Relaxed structures from a DFT study of interstitial H near the interface of amorphous Al2O3 on amorphous In3GaZn2O8

They can include metastable forms and reference structures, such as a clean host or a free molecule. Learned potentials proposed many of the starting structures, and made any amorphous part.

A periodic cell (Al52Ga10HIn30O158Zn20, charge -1), relaxed in HSE06:
271
Lattice="11 0 0 0 11 0 0 0 26.1985" pbc="T T T"
O 5.16 6.864 0.105
O 0.555 10.206 0.091
In 8.289 3.552 0.248
H 8.389 10.791 0.289
In 2.496 3.662 0.594
Zn 3.563 0.34 0.731
O 9.207 5.229 0.934
Zn 6.818 10.88 0.936
Ga 5.594 5.169 0.955
O 7.015 8.854 0.96
O 5.961 3.217 1.096
In 3.333 7.41 1.077
O 1.236 7.748 1.109
In 9.054 9.13 1.178
In 0.069 6.03 1.439
O 3.75 5.123 1.454
Zn 10.984 2.415 1.574
O 9.117 2.319 1.675
O 3.226 9.681 1.702
O 3.277 2.015 1.924
Zn 1.269 9.778 1.904
O 0.977 3.964 2.263
O 9.451 7.472 2.425
O 5.735 0.088 2.541
O 0.803 0.83 2.58
O 6.441 5.747 2.614
Zn 8.389 5.742 2.628
In 5.362 2.129 2.731
O 8.807 10.432 2.833
O 3.908 7.281 3.085
Zn 4.087 5.13 3.397
Ga 2.312 1.541 3.475
Zn 8.838 2.718 3.512
In 4.255 9.48 3.517
Ga 10.326 0.095 3.573
O 0.578 6.509 3.609
O 0.27 9.455 3.643
O 7.137 1.948 3.947
O 9.384 4.527 3.973
Ga 10.196 7.741 4.11
O 4.728 3.478 4.163
O 3.394 0.299 4.335
In 0.615 4.432 4.285
Zn 2.332 7.099 4.274
O 6.064 8.941 4.31
In 7.218 10.685 4.255
In 6.393 6.907 4.547
O 10.014 1.516 4.645
O 2.662 5.264 4.822
O 1.748 2.591 4.889
O 8.504 7.161 5.018
O 2.954 8.669 5.227
Zn 1.216 9.488 5.377
In 6.282 2.872 5.608
O 6.821 4.993 5.634
O 8.775 10.197 5.718
O 10.821 8.114 5.887
Zn 4.271 0.505 6.045
O 6.296 0.525 6.024
In 8.923 5.023 6.005
In 3.088 3.884 6.214
O 0.069 4.869 6.25
O 5.156 6.923 6.268
In 9.136 1.085 6.512
Zn 1.144 1.597 6.526
O 4.481 2.396 6.61
O 8.084 2.97 6.757
In 8.857 8.408 6.852
O 1.17 10.658 6.87
Zn 0.355 6.582 7.037
In 3.895 8.257 7.107
Zn 5.848 5.458 7.294
O 10.596 2.015 7.537
O 9.329 6.42 7.633
O 4.302 10.288 7.613
O 2.099 2.842 7.757
O 1.764 7.761 7.862
O 7.157 8.755 8.005
In 6.425 10.768 8.014
O 4.156 4.71 8.081
Ga 0.919 9.469 8.216
O 8.335 0.584 8.428
In 3.982 2.541 8.701
O 10.171 9.156 8.803
O 5.935 1.725 8.935
In 7.76 2.786 8.856
O 6.809 4.827 8.911
In 0.358 3.011 9.13
Zn 8.623 5.597 9.24
O 4.354 8.026 9.219
O 9.422 3.844 9.717
Zn 2.254 7.512 9.804
O 1.81 9.652 9.835
In 3.94 10.097 9.849
In 6.534 8.155 9.889
O 3.264 1.06 9.979
In 4.795 5.217 10.035
In 9.261 0.094 10.193
O 6.046 10.182 10.201
Ga 10.131 8.065 10.345
O 10.866 1.321 10.377
O 1.8 3.773 10.396
O 8.485 7.2 10.407
O 0.504 6.922 10.634
Zn 1.52 0.445 10.676
O 4.59 3.271 10.715
Zn 5.939 1.663 10.931
O 7.955 1.681 10.906
O 3.184 6.324 11.046
O 5.981 6.51 11.133
O 9.823 9.524 11.527
Ga 2.966 2.819 11.579
In 1.401 5.341 11.845
In 9.215 2.966 11.88
O 3.707 9.531 12.015
Zn 7.848 6.409 12.148
O 2.1 1.351 12.319
In 4.459 7.481 12.288
O 10.85 3.985 12.42
O 7.938 4.544 12.6
O 5.329 1.228 12.694
O 6.209 8.544 12.711
Zn 5.518 10.338 12.767
O 2.893 4.144 12.855
O 10.042 1.43 13.337
Ga 9.915 8.975 13.309
O 8.681 7.595 13.5
Ga 0.861 1.46 13.633
O 0.621 8.398 13.742
In 2.465 9.451 13.673
O 0.861 5.693 13.974
O 3.408 7.52 14.014
Al 10.963 4.222 14.142
Ga 5.9 2.041 14.21
O 5.676 3.884 14.249
Al 7.523 4.21 14.281
Zn 3.843 4.476 14.396
O 7.708 2.413 14.458
In 7.112 8.515 14.587
O 1.365 10.966 14.586
O 6.375 10.473 14.656
O 0.958 2.912 14.761
O 9.436 9.945 14.829
Al 0.748 7.092 14.942
O 9.443 4.502 14.991
In 9.154 1.097 15.226
O 7.278 5.682 15.359
O 3.065 9.373 15.729
O 10.203 7.249 15.847
O 5.255 1.571 15.934
O 4.056 5.764 15.932
Al 8.975 5.955 15.932
Al 3.639 7.624 15.865
O 5.628 7.66 15.939
O 1.923 6.869 16.2
Al 6.17 0.067 16.279
O 3.018 3.538 16.326
Al 9.77 8.956 16.298
Al 1.829 10.523 16.296
Al 5.776 5.837 16.405
Al 1.237 2.663 16.53
O 8.078 8.468 16.601
O 10.4 2.09 16.695
Al 2.396 5.215 16.748
O 7.845 0.406 16.785
O 2.041 1.15 16.897
Al 4.541 2.85 16.983
O 0.288 9.699 16.95
O 0.668 4.335 17.087
O 5.741 4.164 17.243
O 5.511 9.841 17.343
Al 9.785 3.582 17.438
O 8.899 5.154 17.505
Al 6.534 8.275 17.472
O 8.056 2.877 17.821
O 3.874 7.763 17.872
O 6.636 6.391 17.967
Al 7.289 4.451 18.107
O 2.573 10.253 18.184
Al 7.909 1.226 18.349
Al 4.099 9.438 18.314
O 4.181 1.995 18.461
O 2.566 5.354 18.499
Al 2.511 1.123 18.743
Al 0.857 9.605 18.693
O 1.421 2.593 18.82
Al 1.117 4.398 19.092
Al 2.81 6.997 19.053
O 6.462 0.617 19.153
O 10.18 3.502 19.228
O 1.373 7.989 19.205
O 6.836 8.556 19.209
O 10.183 9.089 19.3
O 9.328 0.88 19.356
O 0.795 0.231 19.545
Al 10.878 1.862 19.539
O 0.023 5.75 19.479
Al 7.216 6.855 19.675
O 7.541 4.69 19.863
Al 10.681 7.438 19.927
Al 5.035 1.493 19.965
Al 9.43 5.051 20.021
O 8.919 6.819 20.044
O 4.532 9.54 20.03
Al 6.324 9.969 20.269
Al 9.466 10.354 20.261
O 3.312 0.887 20.445
O 3.539 6.778 20.652
O 5.881 2.835 20.914
O 1.834 4.328 20.885
O 6.014 6.342 20.872
O 7.945 10.197 21.038
O 0.401 1.928 21.279
Al 6.172 4.601 21.251
O 5.58 0.371 21.399
Al 0.945 0.218 21.462
O 2.014 9.818 21.501
Al 3.762 10.383 21.473
O 0.158 7.432 21.631
O 9.785 4.7 21.737
Al 2.933 5.478 21.654
O 10.389 10.444 21.735
Al 4.942 7.482 21.756
O 6.153 8.785 21.925
Al 1.349 3.122 22.071
Al 6.439 1.705 22.235
O 4.359 4.561 22.218
Al 1.686 8.192 22.395
Al 0.141 5.822 22.596
O 3.59 8.435 22.605
Al 7.539 9.548 22.616
O 8.129 2.176 22.653
O 7.165 4.771 22.784
O 1.943 6.361 22.804
O 2.748 2.422 22.927
Al 8.732 3.894 22.902
O 0.715 4.124 23.317
O 3.982 10.909 23.3
O 1.05 0.43 23.408
O 8.942 8.904 23.448
Al 10.424 10 23.423
Al 4.114 3.363 23.482
O 5.128 6.703 23.503
O 5.505 2.289 23.635
O 7.047 10.997 23.623
Al 2.674 0.899 23.822
O 0.695 8.815 23.842
O 10.118 6.087 23.987
Al 6.502 5.767 24.112
Al 8.358 1.244 24.204
Al 4.084 7.972 24.238
Al 5.394 10.807 24.366
O 9.845 0.36 24.482
O 9.344 3.578 24.529
Al 9.229 7.45 24.488
O 7.502 7.089 24.808
O 5.376 9.098 24.837
Al 0.026 4.054 24.919
Al 0.555 0.719 25.285
O 3.994 3.406 25.255
O 2.737 8.068 25.325
O 7.408 1.982 25.448
O 6.442 4.611 25.442
O 2.399 0.898 25.508
Al 5.69 2.596 25.541
Al 0.924 8.527 25.627
O 0.393 2.446 25.808
Al 6.373 8.02 25.849
O 5.245 0.723 25.881
O 10.088 8.077 25.869
O 1.041 5.013 26.001

A periodic cell (Al52Ga10HIn30O158Zn20, charge -1), relaxed in HSE06:
271
Lattice="11 0 0 0 11 0 0 0 26.1985" pbc="T T T"
O 5.338 6.921 0.102
O 7.633 9.421 0.158
O 0.288 10.077 0.212
In 8.287 3.489 0.328
In 2.561 3.774 0.657
Zn 3.492 0.397 0.764
Ga 5.678 5.23 0.946
O 9.205 5.179 0.968
Zn 6.275 10.516 1.024
O 6.029 3.253 1.133
In 3.537 7.601 1.074
O 1.355 7.732 1.107
H 5.405 9.027 1.088
In 9.399 9.145 1.085
O 3.846 5.199 1.449
In 0.069 6.07 1.354
Zn 0.065 2.44 1.604
O 9.207 2.279 1.709
O 3.17 9.77 1.806
O 3.301 2.052 1.954
Zn 1.273 9.709 1.968
O 1.036 4.008 2.254
O 9.482 7.498 2.381
O 0.834 0.83 2.579
O 6.496 5.802 2.627
O 5.678 0.142 2.722
Zn 8.437 5.744 2.659
O 8.828 10.46 2.669
In 5.394 2.199 2.759
O 3.946 7.325 3.11
Zn 4.133 5.2 3.401
Ga 10.309 0.118 3.51
Ga 2.325 1.542 3.497
Zn 8.885 2.738 3.526
O 0.585 6.54 3.589
In 4.259 9.513 3.594
O 0.235 9.465 3.655
O 7.177 1.99 3.956
O 9.428 4.539 3.989
Ga 10.208 7.753 4.104
O 4.76 3.545 4.188
Zn 2.336 7.127 4.243
In 7.261 10.715 4.235
In 0.654 4.48 4.277
O 6.125 8.95 4.263
O 3.332 0.297 4.42
O 10.027 1.501 4.635
In 6.428 6.926 4.559
O 2.687 5.3 4.82
O 1.76 2.629 4.883
O 8.544 7.173 4.994
O 2.95 8.675 5.247
Zn 1.219 9.519 5.384
In 6.316 2.895 5.625
O 6.865 5.017 5.649
O 8.801 10.203 5.672
O 10.841 8.129 5.895
O 6.323 0.535 6.022
In 8.965 5.016 6.026
Zn 4.298 0.529 6.071
In 3.116 3.907 6.205
O 0.109 4.892 6.252
O 5.189 6.95 6.274
In 9.169 1.083 6.51
Zn 1.169 1.619 6.519
O 4.512 2.419 6.612
O 8.115 2.977 6.762
In 8.883 8.417 6.842
O 1.153 10.68 6.883
Zn 0.383 6.601 7.042
In 3.902 8.256 7.121
Zn 5.876 5.48 7.301
O 10.613 2.066 7.507
O 9.348 6.428 7.633
O 4.325 10.29 7.618
O 2.129 2.854 7.752
O 1.785 7.774 7.875
O 7.191 8.763 7.998
In 6.449 10.773 8.013
O 4.178 4.73 8.075
Ga 0.934 9.481 8.226
O 8.367 0.585 8.419
In 4.005 2.553 8.701
O 10.187 9.16 8.81
O 5.959 1.731 8.935
In 7.785 2.791 8.861
O 6.83 4.832 8.912
In 0.378 3.017 9.127
Zn 8.644 5.602 9.242
O 4.383 8.027 9.223
O 9.442 3.849 9.724
Zn 2.261 7.522 9.82
O 1.834 9.654 9.84
In 6.557 8.156 9.885
In 3.967 10.099 9.855
O 3.291 1.062 9.973
In 4.805 5.229 10.034
In 9.279 0.094 10.196
O 6.075 10.185 10.192
O 10.892 1.312 10.349
O 1.812 3.78 10.4
O 8.498 7.202 10.41
Ga 10.143 8.068 10.352
O 0.514 6.924 10.642
Zn 1.548 0.45 10.675
O 4.604 3.279 10.711
Zn 5.955 1.664 10.932
O 7.975 1.684 10.902
O 3.195 6.33 11.048
O 5.997 6.513 11.134
O 9.834 9.525 11.533
Ga 2.981 2.83 11.582
In 9.224 2.967 11.895
In 1.409 5.344 11.856
O 3.722 9.531 12.018
Zn 7.856 6.41 12.153
O 2.114 1.36 12.316
In 4.476 7.479 12.295
O 10.859 3.983 12.434
O 7.955 4.547 12.616
O 5.344 1.228 12.692
O 6.223 8.546 12.714
Zn 5.523 10.338 12.781
O 2.91 4.154 12.856
O 10.053 1.421 13.332
Ga 9.922 8.974 13.315
O 8.688 7.594 13.503
Ga 0.873 1.454 13.632
O 0.627 8.393 13.744
In 2.475 9.441 13.676
O 0.864 5.692 13.98
O 3.417 7.514 14.014
Ga 5.908 2.033 14.217
O 5.683 3.876 14.25
Al 10.975 4.218 14.159
Al 7.523 4.203 14.29
Zn 3.846 4.461 14.413
O 7.718 2.406 14.451
In 7.12 8.514 14.595
O 1.379 10.96 14.582
O 6.372 10.47 14.663
O 0.978 2.905 14.757
O 9.438 9.939 14.834
Al 0.751 7.091 14.95
O 9.46 4.484 15.031
In 9.161 1.088 15.227
O 7.287 5.675 15.366
O 3.075 9.365 15.73
O 5.26 1.567 15.94
O 4.06 5.76 15.936
Al 8.979 5.955 15.949
O 10.206 7.247 15.853
Al 3.644 7.617 15.871
O 5.632 7.654 15.941
O 1.928 6.867 16.204
Al 6.168 0.06 16.289
O 3.03 3.534 16.323
Al 9.773 8.954 16.308
Al 1.841 10.518 16.297
Al 5.779 5.833 16.411
Al 1.254 2.656 16.529
O 8.081 8.461 16.605
O 10.415 2.076 16.683
O 7.846 0.398 16.784
Al 2.397 5.21 16.751
O 2.064 1.145 16.891
O 0.299 9.692 16.943
Al 4.546 2.845 16.993
O 0.677 4.332 17.062
O 5.745 4.159 17.241
O 5.508 9.831 17.348
Al 9.794 3.582 17.395
O 8.905 5.157 17.523
Al 6.535 8.268 17.478
O 8.062 2.874 17.79
O 3.873 7.747 17.886
O 6.638 6.385 17.967
Al 7.29 4.441 18.107
O 2.576 10.246 18.183
Al 7.902 1.23 18.343
Al 4.098 9.424 18.321
O 4.188 2.002 18.477
O 2.567 5.34 18.502
Al 2.522 1.121 18.744
Al 0.86 9.597 18.688
O 1.429 2.588 18.807
Al 1.118 4.388 19.098
Al 2.808 6.979 19.073
O 6.457 0.627 19.153
O 10.194 3.494 19.182
O 1.379 7.988 19.222
O 6.829 8.548 19.214
O 9.323 0.873 19.339
O 10.175 9.08 19.277
O 0.788 0.225 19.525
Al 10.872 1.856 19.513
O 0.032 5.752 19.456
Al 7.209 6.847 19.678
O 7.545 4.669 19.86
Al 10.671 7.431 19.917
Al 5.039 1.499 19.991
Al 9.433 5.034 19.968
O 8.916 6.803 20.025
O 4.52 9.523 20.037
Al 9.44 10.34 20.238
Al 6.311 9.959 20.287
O 3.304 0.885 20.447
O 3.519 6.741 20.679
O 1.824 4.316 20.912
O 5.997 6.315 20.86
O 5.879 2.832 20.963
O 7.933 10.2 21.038
O 0.392 1.917 21.257
Al 6.223 4.586 21.278
Al 0.908 0.209 21.431
O 5.569 0.367 21.4
O 1.984 9.826 21.499
Al 3.743 10.379 21.474
O 9.837 4.646 21.65
O 0.128 7.436 21.63
Al 2.921 5.457 21.715
Al 4.94 7.476 21.735
O 10.361 10.428 21.712
O 6.166 8.775 21.912
Al 1.321 3.101 22.081
Al 6.494 1.676 22.266
O 4.314 4.52 22.308
Al 1.665 8.187 22.378
Al 0.089 5.792 22.545
O 3.574 8.457 22.554
Al 7.528 9.579 22.64
O 8.134 2.317 22.665
O 7.169 4.852 22.817
O 1.88 6.354 22.823
O 2.67 2.369 23.01
Al 8.802 4.105 22.988
O 0.663 4.098 23.33
O 3.94 10.916 23.292
O 0.94 0.398 23.405
Al 10.413 10.011 23.407
O 7.064 0.112 23.542
Al 4.082 3.28 23.521
O 5.092 6.737 23.487
O 8.946 8.905 23.459
O 5.479 2.2 23.678
Al 2.574 0.802 23.843
O 9.791 5.935 23.764
O 0.705 8.821 23.855
Al 8.44 1.432 24.203
Al 6.452 5.822 24.156
Al 4.13 8.081 24.181
Al 5.406 10.945 24.315
Al 9.18 7.398 24.441
O 9.784 0.327 24.547
O 9.372 3.411 24.573
O 5.431 9.191 24.711
O 7.478 7.117 24.837
Al 0.076 3.853 24.947
Al 0.457 0.609 25.342
O 3.966 3.325 25.306
O 2.814 8.129 25.318
O 6.405 4.58 25.421
O 2.274 0.572 25.519
O 7.405 1.938 25.506
Al 5.707 2.604 25.581
Al 0.984 8.426 25.608
O 0.445 2.33 25.843
O 10.238 7.765 25.806
Al 6.445 8.236 25.848
O 5.181 0.739 25.916
O 1.006 4.95 25.964

A periodic cell (Al52Ga10In30O158Zn20), relaxed in r2SCAN:
270
Lattice="11 0 0 0 11 0 0 0 26.1985" pbc="T T T"
O 0.304 10.061 0.223
O 7.514 9.463 0.289
In 8.217 3.53 0.368
O 5.42 7.113 0.395
In 2.514 3.735 0.64
Zn 6.898 0.24 0.803
Zn 3.573 0.34 0.766
O 9.152 5.212 0.987
Ga 5.681 5.274 0.996
O 5.984 3.244 1.125
In 3.414 7.449 1.119
In 9.385 9.114 1.097
O 1.28 7.731 1.155
O 3.813 5.213 1.411
In 0.041 6.029 1.419
Zn 0.019 2.401 1.633
O 9.149 2.257 1.693
O 3.253 9.672 1.735
O 3.28 2.04 1.905
Zn 1.319 9.729 1.962
O 0.999 3.973 2.265
O 5.829 0.13 2.426
O 9.435 7.487 2.414
O 0.851 0.791 2.574
O 8.846 10.529 2.582
O 6.476 5.72 2.689
Zn 8.414 5.734 2.715
In 5.335 2.143 2.766
O 3.93 7.27 3.157
Zn 4.128 5.194 3.413
Ga 10.313 0.089 3.537
Ga 2.331 1.551 3.474
Zn 8.858 2.742 3.522
O 0.564 6.514 3.612
O 0.235 9.438 3.638
In 4.263 9.47 3.574
O 7.151 1.98 3.929
O 9.415 4.525 4.002
Ga 10.186 7.732 4.127
In 7.254 10.717 4.148
O 4.718 3.531 4.177
O 6.141 8.938 4.188
O 3.524 0.373 4.281
In 0.637 4.439 4.311
Zn 2.305 7.122 4.3
O 10.033 1.525 4.601
In 6.405 6.909 4.576
O 2.657 5.29 4.815
O 1.764 2.59 4.886
O 8.527 7.148 5.015
O 2.939 8.718 5.223
Zn 1.174 9.492 5.385
In 6.3 2.886 5.621
O 8.846 10.181 5.564
O 6.837 5.009 5.66
O 10.839 8.102 5.903
Zn 4.296 0.518 6.049
O 6.33 0.501 5.977
In 8.947 5.002 6.061
In 3.12 3.916 6.216
O 0.104 4.859 6.295
O 5.146 6.942 6.27
In 9.158 1.062 6.474
Zn 1.171 1.601 6.523
O 4.498 2.396 6.604
O 8.118 2.967 6.739
In 8.875 8.425 6.856
O 1.17 10.668 6.865
Zn 0.379 6.577 7.077
In 3.88 8.268 7.135
Zn 5.859 5.489 7.314
O 10.608 2.014 7.512
O 4.287 10.313 7.607
O 2.114 2.845 7.741
O 9.356 6.432 7.653
O 1.782 7.77 7.87
O 7.16 8.745 7.995
In 6.423 10.764 7.997
O 4.164 4.731 8.072
Ga 0.93 9.482 8.224
O 8.356 0.554 8.373
In 3.99 2.55 8.704
O 10.171 9.159 8.789
O 5.945 1.72 8.901
In 7.779 2.777 8.85
O 6.826 4.827 8.903
In 0.377 3.025 9.114
O 4.369 8.045 9.245
Zn 8.636 5.6 9.255
O 9.439 3.852 9.707
Zn 2.28 7.51 9.822
O 1.806 9.656 9.847
In 6.563 8.179 9.938
In 3.945 10.116 9.876
O 3.249 1.081 9.999
In 4.821 5.205 10.051
In 9.267 0.066 10.163
O 6.07 10.228 10.186
Ga 10.158 8.051 10.341
O 10.849 1.341 10.378
O 1.845 3.742 10.391
O 8.503 7.202 10.408
O 0.528 6.897 10.604
Zn 1.491 0.442 10.681
O 4.634 3.249 10.713
Zn 5.958 1.622 10.912
O 7.956 1.662 10.868
O 3.205 6.313 11.053
O 6.018 6.489 11.153
O 9.855 9.514 11.515
Ga 3.007 2.757 11.576
In 1.432 5.31 11.847
In 9.237 2.931 11.865
O 3.729 9.531 12.007
Zn 7.88 6.374 12.141
O 2.103 1.301 12.329
In 4.49 7.472 12.303
O 10.854 3.986 12.42
O 7.96 4.52 12.596
O 6.254 8.577 12.649
O 5.297 1.236 12.675
Zn 5.516 10.35 12.779
O 2.914 4.093 12.85
O 10.024 1.393 13.307
Ga 9.923 8.962 13.297
O 8.701 7.561 13.486
Ga 0.844 1.439 13.623
O 0.628 8.381 13.72
In 2.463 9.469 13.655
O 0.895 5.671 13.992
O 3.405 7.525 14.009
Al 10.962 4.219 14.147
Ga 5.879 2.052 14.193
O 5.671 3.897 14.236
Al 7.519 4.203 14.277
O 7.696 2.402 14.447
Zn 3.83 4.481 14.396
In 7.13 8.507 14.568
O 6.349 10.457 14.645
O 1.321 10.949 14.591
O 0.95 2.892 14.742
O 9.407 9.915 14.819
Al 0.754 7.089 14.938
O 9.452 4.48 15.036
In 9.141 1.073 15.216
O 7.278 5.686 15.351
O 3.071 9.385 15.722
O 10.208 7.244 15.844
O 5.234 1.569 15.918
O 4.044 5.769 15.921
Al 8.968 5.965 15.946
Al 3.637 7.634 15.863
O 5.62 7.67 15.928
O 1.919 6.891 16.212
Al 6.14 0.061 16.266
O 3.006 3.54 16.312
Al 9.764 8.946 16.305
Al 1.824 10.522 16.292
Al 5.766 5.843 16.392
Al 1.239 2.656 16.507
O 8.075 8.443 16.61
O 10.401 2.065 16.685
Al 2.383 5.22 16.738
O 7.821 0.384 16.777
O 2.055 1.151 16.885
O 0.283 9.696 16.945
Al 4.529 2.853 16.97
O 0.658 4.332 17.059
O 5.727 4.167 17.223
Al 9.771 3.583 17.375
O 5.494 9.844 17.352
O 8.884 5.165 17.526
Al 6.522 8.278 17.474
O 8.037 2.874 17.779
O 3.867 7.757 17.887
O 6.609 6.397 17.969
Al 7.265 4.443 18.098
O 2.564 10.253 18.192
Al 7.885 1.227 18.331
Al 4.086 9.434 18.329
O 4.182 2.014 18.464
O 2.554 5.343 18.499
Al 2.514 1.134 18.73
Al 0.843 9.598 18.685
O 1.414 2.589 18.818
Al 1.097 4.389 19.081
Al 2.795 6.986 19.064
O 6.444 0.628 19.162
O 10.169 3.495 19.171
O 1.365 7.994 19.234
O 6.815 8.565 19.223
O 9.3 0.875 19.345
O 10.154 9.08 19.281
O 0.765 0.22 19.533
Al 10.851 1.858 19.509
O 0.015 5.756 19.455
Al 7.189 6.859 19.678
O 7.513 4.678 19.855
Al 10.651 7.434 19.921
Al 5.031 1.525 19.98
Al 9.411 5.034 19.952
O 8.895 6.806 20.038
O 4.509 9.532 20.055
Al 9.425 10.343 20.242
Al 6.3 9.986 20.278
O 3.291 0.912 20.443
O 3.501 6.762 20.682
O 1.791 4.313 20.917
O 5.992 6.345 20.894
O 5.873 2.842 20.96
O 7.916 10.206 21.048
O 0.364 1.909 21.267
Al 6.199 4.6 21.263
Al 0.894 0.204 21.421
O 5.553 0.387 21.412
O 1.988 9.834 21.521
Al 3.735 10.427 21.462
O 9.816 4.636 21.639
O 0.103 7.432 21.643
Al 2.896 5.46 21.688
O 10.348 10.423 21.726
Al 4.914 7.491 21.763
O 6.13 8.792 21.984
Al 1.3 3.09 22.086
Al 6.477 1.696 22.273
O 4.312 4.55 22.272
Al 1.65 8.175 22.388
Al 0.072 5.769 22.537
O 3.537 8.416 22.611
Al 7.526 9.589 22.644
O 8.132 2.287 22.693
O 7.168 4.83 22.81
O 1.854 6.321 22.827
O 2.671 2.373 23.005
Al 8.799 4.075 22.979
O 0.603 4.053 23.346
O 3.93 10.922 23.292
O 0.924 0.398 23.444
Al 10.417 10.022 23.426
Al 4.07 3.32 23.496
O 8.939 8.913 23.475
O 7.031 0.09 23.592
O 5.089 6.724 23.574
O 5.523 2.315 23.683
O 9.775 5.897 23.778
Al 2.568 0.814 23.863
O 0.691 8.807 23.872
Al 6.482 5.807 24.13
Al 8.448 1.438 24.248
Al 4.078 8.043 24.23
Al 5.37 10.885 24.33
Al 9.192 7.39 24.416
O 9.77 0.313 24.599
O 9.301 3.369 24.613
O 7.481 7.126 24.82
O 5.333 9.178 24.844
Al 0.025 3.849 24.972
O 3.937 3.378 25.28
Al 0.471 0.601 25.376
O 2.759 8.013 25.355
O 6.411 4.637 25.464
O 2.294 0.579 25.55
O 7.4 1.804 25.647
Al 5.631 2.616 25.575
Al 0.95 8.4 25.627
O 5.142 0.793 25.849
O 10.194 7.768 25.812
Al 6.497 8.241 25.806
O 0.437 2.332 25.871
O 0.958 4.964 25.976
